Relaxed point defects in Bi3Ga5O12 (Ia-3d)

Each is one defect in a periodic cell, named by the atoms that it adds and removes. Nearby atoms may have rearranged, and its site needn't be the most stable one. Unless it was free, the lattice is the bulk crystal's, which may come from another functional.

One interstitial Ag atom (AgBi12Ga20O48, charge +1), loosely relaxed in r2SCAN:
81
Lattice="6.267 6.267 -6.267 6.267 6.267 6.267 6.267 -6.267 -6.267" pbc="T T T"
O 12.13 -0.036 -10.57
Ag 11.127 1.708 -9.853
O 13.844 2.542 -9.06
Ga 10.891 -0.777 -9.041
O 9.826 0.654 -8.413
Ga 12.551 3.168 -7.868
O 8.802 3.514 -7.599
O 8.05 -0.409 -6.852
O 11.914 1.857 -6.7
O 13.173 4.424 -6.663
O 6.868 -4.407 -6.53
Ga 9.45 -1.515 -6.339
Bi 9.435 1.521 -6.301
Ga 9.451 4.671 -6.303
Bi 15.646 4.725 -6.286
Ga 12.547 6.257 -6.258
Ga 6.252 6.219 -6.246
O 6.918 1.88 -5.918
O 8.196 5.916 -5.689
O 10.721 -0.365 -5.621
O 14.388 6.636 -5.641
O 8.803 -2.655 -5.025
O 14.947 2.68 -5.022
O 10.095 3.527 -5.008
Bi 6.572 -2.79 -4.785
Bi 12.509 3.146 -4.734
Ga 6.279 3.151 -4.722
O 6.682 -0.541 -4.419
O 12.883 0.692 -4.404
O 12.136 5.601 -4.441
O 15.913 4.855 -3.968
O 9.838 7.586 -3.907
O 9.036 1.296 -3.8
O 4.988 2.501 -3.554
O 7.584 3.804 -3.566
O 13.879 8.733 -3.515
Bi 4.708 0.134 -3.178
Ga 9.432 3.136 -3.181
Ga 15.588 3.08 -3.209
Ga 10.953 6.273 -3.187
Ga 7.88 0.04 -3.111
Bi 10.978 0 -3.142
Bi 7.784 6.206 -3.148
Bi 14.104 6.206 -3.088
O 4.956 -2.372 -2.74
O 11.244 2.449 -2.733
O 13.783 3.759 -2.711
O 9.018 -1.283 -2.511
O 9.814 4.974 -2.505
O 2.754 1.345 -2.434
O 12.118 6.929 -1.89
O 6.673 0.65 -1.85
O 6.135 5.485 -1.754
Bi 12.472 9.348 -1.568
Bi 6.419 3.053 -1.514
Ga 12.506 3.081 -1.544
O 3.914 3.906 -1.544
O 8.743 2.746 -1.325
O 10.103 8.968 -1.336
O 4.411 -0.329 -0.633
O 10.666 0.398 -0.573
O 8.146 6.668 -0.642
O 11.906 4.446 -0.408
Bi 9.422 4.754 -0.084
Ga 9.362 1.587 0
Ga 6.332 6.269 0.042
Ga 12.515 6.342 -0.045
Ga 9.415 7.85 -0.03
Bi 3.176 1.488 0.059
O 11.877 10.592 0.265
O 5.654 1.861 0.386
O 7 4.386 0.432
O 10.709 6.689 0.648
O 9.859 2.876 1.243
Ga 6.306 3.123 1.589
O 8.983 5.192 2.425
O 4.999 3.801 2.715
Ga 3.182 3.131 3.126
Ga 9.224 3.47 3.074
Ga 7.797 6.395 3.167
O 6.652 5.679 4.424

One interstitial Ag atom (AgBi12Ga20O48, charge +3), loosely relaxed in r2SCAN:
81
Lattice="6.267 6.267 -6.267 6.267 6.267 6.267 6.267 -6.267 -6.267" pbc="T T T"
O 12.019 0.043 -10.562
Ag 11.363 1.806 -9.856
O 13.839 2.655 -9.083
Ga 10.854 -0.76 -9.021
O 9.926 0.852 -8.609
O 10.18 -2.324 -7.819
Ga 12.575 3.197 -7.812
O 8.733 3.543 -7.583
O 8.101 -0.345 -6.877
O 11.943 1.872 -6.679
O 13.184 4.46 -6.641
O 6.877 -4.355 -6.487
Ga 9.462 -1.477 -6.347
Bi 9.443 1.565 -6.266
Ga 9.403 4.687 -6.283
Bi 15.646 4.732 -6.265
Ga 12.538 6.272 -6.251
Ga 18.777 6.248 -6.247
O 6.932 1.876 -5.884
O 8.166 5.947 -5.651
O 10.731 -0.342 -5.621
O 14.371 6.653 -5.611
O 8.786 -2.613 -5.025
O 14.941 2.679 -5.017
O 10.06 3.531 -5.001
Bi 6.662 -2.78 -4.805
Ga 6.283 3.148 -4.7
Bi 12.529 3.127 -4.708
O 6.717 -0.634 -4.404
O 12.893 0.716 -4.394
O 12.163 5.651 -4.399
O 15.893 4.86 -3.959
O 9.822 7.609 -3.877
O 9.012 1.311 -3.811
O 4.981 2.476 -3.549
O 7.57 3.835 -3.544
O 13.801 8.729 -3.465
Bi 4.687 0.189 -3.201
Ga 9.425 3.145 -3.159
Ga 15.576 3.094 -3.202
Ga 10.946 6.3 -3.157
Bi 14.084 6.256 -3.158
Ga 7.884 0.045 -3.075
Bi 10.972 0.027 -3.117
Bi 7.808 6.151 -3.126
Ga 9.471 9.416 -3.09
O 4.892 -2.53 -2.719
O 11.234 2.471 -2.717
O 13.778 3.759 -2.709
O 9.042 -1.259 -2.484
O 9.785 5.002 -2.501
O 2.786 1.337 -2.441
O 12.129 6.935 -1.867
O 6.653 0.668 -1.85
O 6.115 5.504 -1.75
Bi 6.416 3.064 -1.5
Ga 12.509 3.089 -1.547
Bi 12.47 9.366 -1.535
O 8.733 2.76 -1.303
O 10.104 8.974 -1.299
O 4.398 -0.336 -0.601
O 10.67 0.425 -0.57
O 8.16 6.65 -0.64
O 11.995 4.426 -0.321
Ga 9.355 1.592 0.017
Bi 9.361 4.731 0.011
Ga 6.333 6.289 0.047
Ga 12.542 6.352 -0.044
Ga 9.427 7.834 -0.005
Bi 3.22 1.472 0.088
O 11.91 10.63 0.314
O 5.628 1.876 0.394
O 7.011 4.394 0.454
O 10.734 6.683 0.686
O 9.796 2.838 1.319
Ga 6.274 3.136 1.599
O 8.972 5.18 2.438
O 4.995 3.815 2.751
Ga 9.162 3.441 3.096
Ga 7.795 6.398 3.175
O 6.648 5.706 4.442

One interstitial Ag atom (AgBi12Ga20O48, charge -1), loosely relaxed in r2SCAN:
81
Lattice="6.267 6.267 -6.267 6.267 6.267 6.267 6.267 -6.267 -6.267" pbc="T T T"
O 12.077 -0.164 -10.561
Ag 11.08 1.612 -9.672
Ga 10.898 -0.945 -9.087
O 13.912 2.614 -9.043
O 9.829 0.432 -8.32
Ga 12.465 3.15 -7.938
O 10.132 -2.395 -7.775
O 8.808 3.563 -7.581
O 8.003 -0.405 -6.787
O 13.141 4.39 -6.658
O 11.895 1.876 -6.643
O 6.79 -4.407 -6.49
Ga 9.417 -1.509 -6.314
Bi 9.425 1.515 -6.296
Ga 9.442 4.709 -6.281
Bi 15.616 4.721 -6.315
Ga 12.543 6.252 -6.247
O 6.898 1.912 -5.92
O 8.166 5.939 -5.672
O 14.391 6.645 -5.669
O 10.704 -0.349 -5.61
O 8.909 -2.702 -5.016
O 14.919 2.664 -5.024
O 10.11 3.533 -5.02
Bi 12.513 3.15 -4.757
Bi 6.433 -2.9 -4.693
Ga 6.282 3.218 -4.748
O 6.594 -0.406 -4.385
O 12.9 0.661 -4.408
O 12.15 5.596 -4.431
O 15.8 4.86 -3.989
O 9.851 7.585 -3.9
O 9.04 1.306 -3.832
O 7.605 3.816 -3.589
O 4.982 2.79 -3.526
O 13.934 8.742 -3.519
Bi 4.749 0.161 -3.156
Ga 15.527 3.072 -3.2
Ga 9.432 3.152 -3.203
Ga 10.964 6.279 -3.186
Bi 10.996 0.018 -3.138
Ga 7.87 0.056 -3.135
Bi 7.756 6.229 -3.137
Bi 14.113 6.204 -3.054
O 5.038 -1.965 -2.68
O 11.231 2.454 -2.714
O 13.761 3.799 -2.651
O 9.781 4.998 -2.564
O 9.034 -1.238 -2.523
O 2.664 1.382 -2.401
O 12.099 6.943 -1.872
O 6.695 0.65 -1.824
O 6.129 5.439 -1.75
Bi 12.525 9.357 -1.586
Bi 6.432 3.054 -1.51
Ga 12.471 3.114 -1.505
O 8.74 2.739 -1.372
O 10.106 8.989 -1.341
O 8.084 6.728 -0.694
O 4.408 -0.286 -0.557
O 10.651 0.377 -0.599
O 11.782 4.488 -0.444
Bi 9.444 4.764 -0.1
Ga 9.381 7.861 -0.067
Ga 9.37 1.594 -0.033
Ga 6.316 6.262 0.037
Ga 12.477 6.337 -0.014
Ga 12.496 12.482 0.03
Bi 3.174 1.541 0.083
O 11.861 10.599 0.2
O 5.666 1.873 0.408
O 6.981 4.393 0.434
O 10.665 6.716 0.631
O 9.886 2.93 1.115
Ga 6.349 3.122 1.607
O 9.029 5.165 2.432
O 5.042 3.821 2.735
Ga 3.208 3.159 3.105
Ga 9.41 3.426 3.091
Ga 7.827 6.357 3.156
O 6.658 5.687 4.419

One interstitial Ag atom (AgBi12Ga20O48, atomic moments summing to 0.8 μB), loosely relaxed in r2SCAN:
81
Lattice="6.267 6.267 -6.267 6.267 6.267 6.267 6.267 -6.267 -6.267" pbc="T T T"
O 12.11 -0.078 -10.568
Ag 11.045 1.688 -9.799
Ga 10.891 -0.816 -9.058
O 13.871 2.577 -9.052
O 9.821 0.591 -8.374
Ga 12.53 3.185 -7.894
O 10.162 -2.354 -7.798
O 8.794 3.538 -7.586
O 8.028 -0.408 -6.815
O 11.904 1.88 -6.695
O 13.173 4.421 -6.65
O 6.839 -4.402 -6.525
Ga 9.436 -1.511 -6.317
Bi 9.419 1.527 -6.285
Ga 9.443 4.69 -6.29
Bi 15.633 4.725 -6.292
Ga 6.241 6.223 -6.24
Ga 12.547 6.264 -6.243
O 6.905 1.893 -5.913
O 8.182 5.931 -5.679
O 10.711 -0.345 -5.618
O 14.39 6.646 -5.64
O 8.883 -2.695 -5.018
O 14.934 2.684 -5.019
O 10.095 3.532 -5.009
Bi 6.521 -2.848 -4.766
Bi 12.51 3.146 -4.739
Ga 6.27 3.177 -4.726
O 6.622 -0.478 -4.389
O 12.885 0.695 -4.405
O 12.143 5.604 -4.429
O 15.869 4.864 -3.97
O 9.847 7.588 -3.897
O 9.03 1.304 -3.809
O 7.585 3.816 -3.575
O 4.983 2.607 -3.534
O 13.888 8.739 -3.513
Ga 9.425 3.147 -3.187
Ga 15.571 3.081 -3.199
Ga 10.955 6.276 -3.18
Bi 10.979 0.013 -3.131
Bi 4.724 0.108 -3.149
Ga 7.867 0.051 -3.118
Bi 7.77 6.224 -3.146
Bi 14.094 6.212 -3.077
O 4.988 -2.17 -2.694
O 11.234 2.456 -2.727
O 13.771 3.78 -2.69
O 9.021 -1.259 -2.516
O 9.796 4.985 -2.533
O 2.714 1.369 -2.412
O 12.109 6.932 -1.875
O 6.679 0.65 -1.828
O 6.13 5.476 -1.753
Bi 12.49 9.354 -1.57
Bi 6.412 3.061 -1.519
Ga 12.486 3.104 -1.531
O 8.735 2.745 -1.349
O 10.1 8.981 -1.332
O 8.113 6.705 -0.658
O 4.413 -0.313 -0.587
O 10.658 0.396 -0.59
O 11.833 4.463 -0.421
Bi 9.425 4.766 -0.094
Ga 9.359 1.594 -0.018
Ga 6.321 6.277 0.04
Ga 12.493 6.337 -0.019
Ga 9.399 7.857 -0.037
Bi 3.181 1.512 0.072
O 11.866 10.598 0.243
O 5.655 1.873 0.398
O 6.977 4.401 0.433
O 10.683 6.698 0.645
O 9.845 2.913 1.18
Ga 6.316 3.134 1.597
O 8.986 5.185 2.43
O 5.018 3.819 2.736
Ga 3.195 3.146 3.121
Ga 9.282 3.46 3.082
Ga 7.804 6.394 3.165
O 6.65 5.689 4.423

One interstitial Ag atom (AgBi12Ga20O48, charge +2, atomic moments summing to 0.9 μB), loosely relaxed in r2SCAN:
81
Lattice="6.267 6.267 -6.267 6.267 6.267 6.267 6.267 -6.267 -6.267" pbc="T T T"
O 12.057 -0.002 -10.564
Ag 11.307 1.765 -9.849
O 13.839 2.593 -9.062
Ga 10.854 -0.766 -9.023
O 9.878 0.791 -8.536
O 10.172 -2.335 -7.82
Ga 12.563 3.18 -7.833
O 8.749 3.529 -7.593
O 8.083 -0.364 -6.878
O 11.929 1.863 -6.683
O 13.167 4.448 -6.652
O 6.865 -4.382 -6.518
Ga 9.453 -1.49 -6.344
Bi 9.436 1.553 -6.289
Ga 9.411 4.68 -6.298
Bi 15.643 4.73 -6.278
Ga 12.529 6.267 -6.259
O 6.924 1.882 -5.903
O 8.166 5.933 -5.67
O 10.722 -0.351 -5.623
O 14.366 6.649 -5.626
O 8.791 -2.629 -5.029
O 14.935 2.679 -5.025
O 10.064 3.534 -5.008
Bi 6.622 -2.765 -4.807
Bi 12.513 3.139 -4.722
Ga 6.272 3.153 -4.717
O 6.701 -0.572 -4.418
O 12.882 0.704 -4.399
O 12.14 5.632 -4.421
O 15.895 4.861 -3.967
O 9.819 7.596 -3.892
O 9.016 1.309 -3.809
O 4.976 2.484 -3.557
O 7.565 3.822 -3.555
O 13.828 8.727 -3.499
Bi 4.689 0.171 -3.205
Ga 9.42 3.143 -3.171
Ga 15.571 3.092 -3.213
Ga 10.939 6.285 -3.171
Bi 10.968 0.014 -3.138
Ga 7.876 0.052 -3.09
Bi 7.787 6.177 -3.135
Bi 14.082 6.248 -3.145
Ga 9.45 9.408 -3.115
O 4.897 -2.485 -2.714
O 11.228 2.461 -2.73
O 13.772 3.755 -2.719
O 9.019 -1.267 -2.497
O 9.786 4.989 -2.503
O 2.772 1.34 -2.446
O 6.652 0.668 -1.85
O 12.115 6.932 -1.882
O 6.112 5.5 -1.75
Ga 12.5 3.084 -1.554
Bi 12.461 9.36 -1.555
Bi 6.413 3.062 -1.508
O 8.733 2.755 -1.311
O 10.094 8.974 -1.318
O 4.39 -0.331 -0.62
O 10.657 0.413 -0.571
O 8.15 6.65 -0.643
O 11.952 4.444 -0.376
Ga 12.528 6.353 -0.051
Ga 9.35 1.591 0.013
Bi 9.384 4.74 -0.027
Ga 6.327 6.28 0.044
Ga 9.413 7.841 -0.023
Ga 12.503 12.501 0.013
Bi 3.186 1.48 0.074
O 11.88 10.612 0.287
O 5.625 1.873 0.386
O 7.003 4.391 0.443
O 10.717 6.691 0.667
O 9.826 2.843 1.297
Ga 6.276 3.132 1.591
O 8.97 5.184 2.429
O 4.982 3.814 2.724
Ga 9.181 3.45 3.083
Ga 7.79 6.397 3.169
O 6.641 5.697 4.428

One interstitial C atom (Bi12CGa20O48, charge +2), loosely relaxed in r2SCAN:
81
Lattice="6.267 6.267 -6.267 6.267 6.267 6.267 6.267 -6.267 -6.267" pbc="T T T"
Ga 12.502 0.002 -12.431
O 12.125 0.694 -10.679
Ga 10.931 -0.001 -9.458
O 13.837 2.53 -9.013
O 9.788 1.304 -8.76
Ga 12.581 3.221 -7.837
O 8.692 4.023 -7.804
O 8.097 -0.344 -6.906
O 11.8 1.99 -6.713
O 6.925 -4.413 -6.623
Ga 12.392 0.225 -6.614
O 13.205 4.462 -6.613
Ga 9.373 -1.571 -6.306
Ga 6.264 0.034 -6.258
Ga 9.44 4.746 -6.255
Bi 9.37 1.533 -6.216
Bi 15.644 4.666 -6.125
O 10.617 -0.271 -5.821
O 6.88 1.874 -5.847
O 8.115 5.864 -5.566
O 14.363 6.676 -5.541
O 8.76 -2.712 -4.982
O 10.055 3.56 -4.983
O 15.022 2.706 -4.948
Bi 6.327 -3.123 -4.67
O 12.987 0.518 -4.745
Ga 6.223 3.13 -4.664
Bi 12.428 3.322 -4.683
O 6.664 -0.641 -4.431
O 12.134 5.593 -4.399
O 9.019 1.297 -3.847
O 15.997 4.98 -3.768
O 9.775 7.553 -3.747
O 7.515 3.733 -3.482
O 13.85 8.75 -3.48
O 4.982 2.492 -3.414
Ga 3.233 -3.165 -3.206
Ga 7.826 0.034 -3.162
Bi 7.878 6.268 -3.156
Ga 9.389 -3.109 -3.124
Bi 4.696 -0.032 -3.137
Ga 9.371 3.135 -3.138
Ga 15.584 3.055 -3.103
Ga 10.962 6.288 -3.119
Bi 14.117 6.334 -3.099
Bi 10.908 0.049 -2.875
O 5.054 -2.462 -2.759
O 11.221 2.474 -2.721
O 13.777 3.759 -2.747
O 9.031 -1.207 -2.469
O 9.799 4.978 -2.507
O 2.677 1.04 -2.386
O 5.843 5.581 -1.939
O 6.732 0.762 -1.831
O 12.122 6.96 -1.842
Bi 6.272 3.045 -1.616
Ga 12.533 3.091 -1.555
Bi 12.378 9.371 -1.485
O 8.719 2.753 -1.286
O 3.693 3.462 -1.297
O 10.03 9.035 -1.239
O 8.069 6.674 -0.764
O 10.619 0.406 -0.666
O 4.482 -0.359 -0.615
O 11.857 4.439 -0.425
Bi 9.612 4.688 -0.061
Ga 6.29 0.049 0.006
Bi 3.079 1.559 -0.043
Ga 9.331 1.572 0
Ga 9.338 7.805 -0.008
O 5.642 1.889 0.412
O 11.774 10.676 0.496
O 10.677 6.671 0.618
O 6.819 4.703 0.898
O 10.118 2.713 1.216
Ga 6.211 3.015 1.699
C 6.993 5.6 1.871
O 9.322 4.922 2.341
O 4.948 3.751 2.816
Ga 8.029 5.628 3.617
O 6.469 5.603 4.62

One interstitial C atom (Bi12CGa20O48, charge +4), loosely relaxed in r2SCAN:
81
Lattice="6.267 6.267 -6.267 6.267 6.267 6.267 6.267 -6.267 -6.267" pbc="T T T"
O 11.74 0.595 -10.656
C 10.735 1.277 -10.286
O 10.199 1.098 -9.124
O 13.827 2.511 -9.012
Ga 10.745 -0.841 -8.808
Ga 12.486 3.127 -7.86
O 10.124 -2.326 -7.725
O 8.73 3.557 -7.47
O 8.146 -0.297 -6.923
O 11.917 1.837 -6.658
O 13.137 4.424 -6.678
O 6.889 -4.398 -6.624
Bi 15.62 4.673 -6.308
Ga 12.518 6.255 -6.27
Ga 9.393 -1.487 -6.228
Ga 9.389 4.75 -6.219
Bi 9.308 1.616 -6.05
O 6.922 1.884 -5.842
O 10.691 -0.345 -5.578
O 8.111 6.003 -5.637
O 14.374 6.628 -5.649
O 8.742 -2.665 -4.977
O 14.938 2.689 -5.041
O 10.024 3.579 -4.942
Bi 6.508 -2.853 -4.727
Bi 12.522 3.084 -4.749
Ga 6.271 3.193 -4.673
O 6.711 -0.609 -4.43
O 12.936 0.703 -4.423
O 12.159 5.664 -4.373
O 15.99 4.872 -3.913
O 8.988 1.326 -3.798
O 9.761 7.567 -3.847
O 4.97 2.491 -3.531
O 7.568 3.828 -3.495
O 13.951 8.804 -3.499
Bi 10.997 -0.04 -3.161
Bi 4.722 0.145 -3.17
Ga 15.579 3.083 -3.226
Bi 13.987 6.209 -3.191
Ga 7.864 0.01 -3.102
Ga 9.42 3.185 -3.113
Bi 7.815 6.284 -3.082
Ga 10.926 6.315 -3.134
Ga 9.435 9.405 -3.117
Ga 3.038 -2.83 -2.984
O 4.915 -2.49 -2.772
O 13.786 3.812 -2.754
O 11.215 2.507 -2.734
O 9.027 -1.278 -2.483
O 2.77 1.329 -2.461
O 9.712 5.077 -2.422
O 12.163 6.932 -1.896
O 6.677 0.681 -1.847
O 6.058 5.586 -1.768
Ga 12.508 3.134 -1.573
Bi 6.42 3.042 -1.486
Bi 12.524 9.422 -1.541
O 8.752 2.757 -1.254
O 10.104 9.001 -1.303
O 10.685 0.334 -0.734
O 8.207 6.587 -0.663
O 4.376 -0.308 -0.595
O 11.946 4.458 -0.381
Ga 9.364 1.454 -0.155
Bi 3.141 1.534 0.043
Bi 9.396 4.798 -0.004
Ga 12.547 6.326 -0.047
Ga 9.432 7.853 -0.028
Ga 6.287 6.274 0.055
O 5.669 1.873 0.42
O 6.995 4.427 0.43
O 11.956 10.734 0.365
O 10.697 6.661 0.631
O 10.211 2.216 1.477
Ga 6.334 3.152 1.609
O 9.039 5.094 2.425
O 5.009 3.788 2.748
Ga 7.849 6.351 3.112
O 6.69 5.615 4.345
Ga 6.286 6.284 6.115

One interstitial C atom (Bi12CGa20O48), loosely relaxed in r2SCAN:
81
Lattice="6.267 6.267 -6.267 6.267 6.267 6.267 6.267 -6.267 -6.267" pbc="T T T"
O 12.117 0.653 -10.705
Ga 10.958 -0.012 -9.42
Ga 9.453 3.057 -9.403
O 13.837 2.492 -9.008
O 9.793 1.253 -8.72
Ga 12.567 3.138 -7.821
O 8.748 3.512 -7.567
O 8.096 -0.381 -6.936
O 6.927 -4.44 -6.716
O 13.241 4.486 -6.721
O 11.841 1.93 -6.609
Ga 9.346 -1.592 -6.294
Ga 12.474 -0.011 -6.318
Bi 9.381 1.539 -6.275
Ga 9.35 4.714 -6.3
Bi 15.689 4.648 -6.172
Ga 6.253 6.25 -6.247
O 6.917 1.826 -5.834
O 10.608 -0.412 -5.642
O 8.1 5.883 -5.6
O 14.387 6.676 -5.6
O 8.741 -2.777 -5.005
O 15.179 2.781 -5.036
O 9.921 3.551 -4.973
Bi 12.234 3.474 -4.767
Bi 6.253 -3.154 -4.716
Ga 6.228 3.102 -4.675
O 6.677 -0.697 -4.433
O 12.119 5.803 -4.412
O 13.244 1.606 -4.067
O 9.048 1.253 -3.753
O 16.044 4.984 -3.794
O 9.757 7.556 -3.773
O 4.953 2.432 -3.5
O 7.514 3.769 -3.504
O 13.813 8.756 -3.504
Ga 7.812 0.002 -3.16
Bi 10.885 -0.056 -3.064
Bi 4.703 -0.008 -3.133
Ga 9.349 3.136 -3.108
Bi 7.844 6.281 -3.128
Ga 10.937 6.324 -3.085
Bi 14.094 6.258 -3.123
O 5.032 -2.551 -2.765
O 11.205 2.565 -2.794
O 13.795 3.852 -2.789
O 9.08 -1.241 -2.572
O 9.766 5.01 -2.488
O 2.771 1.139 -2.432
O 6.682 0.691 -1.868
O 5.856 5.631 -1.852
O 12.133 6.915 -1.818
Bi 6.253 3.132 -1.563
Ga 12.538 3.113 -1.623
Bi 12.532 9.373 -1.55
O 8.73 2.74 -1.283
O 3.71 3.489 -1.312
O 10.059 9.033 -1.307
O 10.702 0.409 -0.756
O 8.162 6.649 -0.707
O 4.435 -0.431 -0.647
O 11.883 4.385 -0.408
Ga 6.294 0.068 -0.036
Ga 9.402 1.539 -0.034
Bi 3.108 1.553 -0.043
Bi 9.397 4.67 0.007
Ga 12.524 6.236 0.005
Ga 9.443 7.814 -0.042
O 6.95 4.348 0.336
O 5.597 1.877 0.357
O 11.826 10.662 0.446
O 10.685 6.625 0.663
O 10.076 2.683 1.258
Ga 6.285 3.124 1.561
C 6.874 6.698 1.788
O 9.158 4.865 2.502
O 5 3.783 2.743
Ga 3.141 3.123 3.107
Ga 9.344 9.345 3.117
Ga 7.899 5.965 3.293
O 6.648 5.47 4.542

One interstitial C atom (Bi12CGa20O48, charge -2), loosely relaxed in r2SCAN:
81
Lattice="6.267 6.267 -6.267 6.267 6.267 6.267 6.267 -6.267 -6.267" pbc="T T T"
O 12.088 0.718 -10.7
Ga 9.411 -3.101 -9.351
Ga 10.932 0.032 -9.435
Ga 9.371 3.143 -9.358
Ga 15.612 3.121 -9.353
O 13.749 2.451 -9.036
O 9.773 1.299 -8.747
Ga 12.536 3.147 -7.796
O 8.721 3.47 -7.497
O 8.079 -0.404 -6.87
O 6.924 -4.426 -6.661
O 11.864 1.815 -6.704
O 13.233 4.459 -6.71
Ga 12.46 -0.067 -6.486
Ga 9.396 4.68 -6.253
Bi 15.603 4.688 -6.326
Ga 9.366 -1.566 -6.24
Bi 9.372 1.572 -6.239
Ga 12.534 6.241 -6.237
Ga 18.735 6.263 -6.222
O 6.89 1.832 -5.846
O 8.119 5.887 -5.691
O 10.72 -0.428 -5.647
O 14.358 6.697 -5.56
O 8.724 -2.735 -4.955
O 9.966 3.464 -4.99
O 15.039 2.839 -4.939
Bi 6.234 -3.153 -4.651
Ga 6.235 3.108 -4.675
Bi 12.575 3.03 -4.566
O 6.642 -0.662 -4.403
O 12.151 5.791 -4.365
C 13.028 0.891 -4.107
O 8.999 1.248 -3.816
O 16.008 5.012 -3.73
O 9.766 7.555 -3.733
O 4.96 2.466 -3.505
O 7.543 3.713 -3.511
O 13.77 8.777 -3.48
Bi 11.082 -0.009 -3.226
Bi 7.87 6.214 -3.22
Bi 4.682 -0.026 -3.126
Ga 7.851 -0.037 -3.119
Ga 9.39 3.085 -3.132
Ga 10.943 6.282 -3.075
Bi 14.065 6.269 -3.136
O 4.987 -2.495 -2.724
O 11.212 2.476 -2.678
O 13.799 3.794 -2.67
O 9.808 4.917 -2.552
O 8.885 -1.38 -2.429
O 2.901 1.297 -2.297
O 5.877 5.58 -1.962
O 6.686 0.664 -1.831
O 12.101 6.916 -1.782
Bi 6.292 3.034 -1.569
Ga 12.494 3.138 -1.512
Bi 12.474 9.405 -1.524
O 8.733 2.74 -1.261
O 3.784 3.545 -1.241
O 9.954 9.002 -1.211
O 8.363 6.575 -1.125
O 4.427 -0.425 -0.614
O 10.664 0.423 -0.568
O 11.8 4.433 -0.378
Bi 3.159 1.575 0.027
Bi 9.338 4.738 -0.021
Ga 12.487 6.262 0.037
Ga 9.393 1.582 0.051
Ga 9.202 7.773 0.072
O 6.868 4.347 0.321
O 5.597 1.847 0.374
O 11.841 10.67 0.469
O 10.594 6.651 0.715
O 7.499 6.784 0.988
O 9.997 2.789 1.327
Ga 6.242 3.119 1.571
O 9.004 5.01 2.706
O 4.963 3.744 2.759
Ga 7.863 6.31 3.453
O 6.611 5.495 4.568

One interstitial C atom (Bi12CGa20O48, charge -1, atomic moments summing to 0.8 μB), loosely relaxed in r2SCAN:
81
Lattice="6.267 6.267 -6.267 6.267 6.267 6.267 6.267 -6.267 -6.267" pbc="T T T"
Ga 12.482 -0.014 -12.476
O 12.067 0.715 -10.714
Ga 10.917 0.014 -9.452
Ga 9.393 -3.127 -9.368
Ga 9.374 3.139 -9.358
Ga 15.647 3.142 -9.377
O 13.781 2.504 -9.048
O 9.769 1.286 -8.744
Ga 12.548 3.152 -7.813
O 8.742 3.461 -7.489
O 8.103 -0.404 -6.883
O 6.934 -4.444 -6.681
O 11.89 1.838 -6.689
O 13.242 4.452 -6.701
Ga 12.476 -0.051 -6.516
Bi 9.366 1.55 -6.256
Bi 15.623 4.662 -6.252
Ga 9.406 -1.556 -6.241
Ga 9.403 4.678 -6.247
Ga 12.538 6.249 -6.245
O 6.913 1.814 -5.83
O 8.124 5.876 -5.667
O 10.739 -0.4 -5.637
O 14.369 6.682 -5.563
O 8.752 -2.73 -4.965
O 15.024 2.774 -4.98
O 10 3.474 -4.967
Bi 6.246 -3.139 -4.669
Ga 6.235 3.101 -4.682
Bi 12.459 3.085 -4.621
O 6.648 -0.682 -4.409
O 12.138 5.741 -4.375
C 13.034 0.918 -4.049
O 9.026 1.24 -3.762
O 15.996 4.989 -3.767
O 9.77 7.555 -3.73
O 4.946 2.458 -3.522
O 7.541 3.725 -3.519
O 13.775 8.772 -3.486
Bi 7.859 6.241 -3.204
Bi 4.671 -0.03 -3.124
Ga 7.826 -0.036 -3.124
Bi 10.981 0.057 -3.093
Ga 9.366 3.114 -3.116
Ga 10.946 6.281 -3.08
Bi 14.06 6.263 -3.133
O 4.995 -2.506 -2.744
O 11.189 2.515 -2.672
O 13.792 3.77 -2.716
O 8.996 -1.303 -2.471
O 9.77 4.961 -2.513
O 2.894 1.287 -2.299
O 5.852 5.565 -1.977
O 6.673 0.652 -1.835
O 12.117 6.907 -1.797
Bi 6.26 3.049 -1.575
Ga 12.513 3.135 -1.523
Bi 12.482 9.398 -1.542
O 8.732 2.749 -1.255
O 3.786 3.54 -1.254
O 9.993 9.021 -1.244
O 8.228 6.629 -1.039
O 4.433 -0.433 -0.625
O 10.672 0.43 -0.64
O 11.816 4.426 -0.385
Bi 3.165 1.582 0.032
Ga 9.388 1.573 0.036
Bi 9.337 4.709 -0.009
Ga 12.5 6.254 0.028
Ga 9.285 7.785 0.006
O 6.88 4.339 0.287
O 5.602 1.846 0.383
O 11.819 10.67 0.478
O 10.61 6.642 0.682
O 7.392 6.682 1.137
O 9.987 2.794 1.307
Ga 6.253 3.137 1.564
O 8.994 5.004 2.722
O 4.988 3.766 2.769
Ga 7.865 6.283 3.516
O 6.599 5.461 4.589
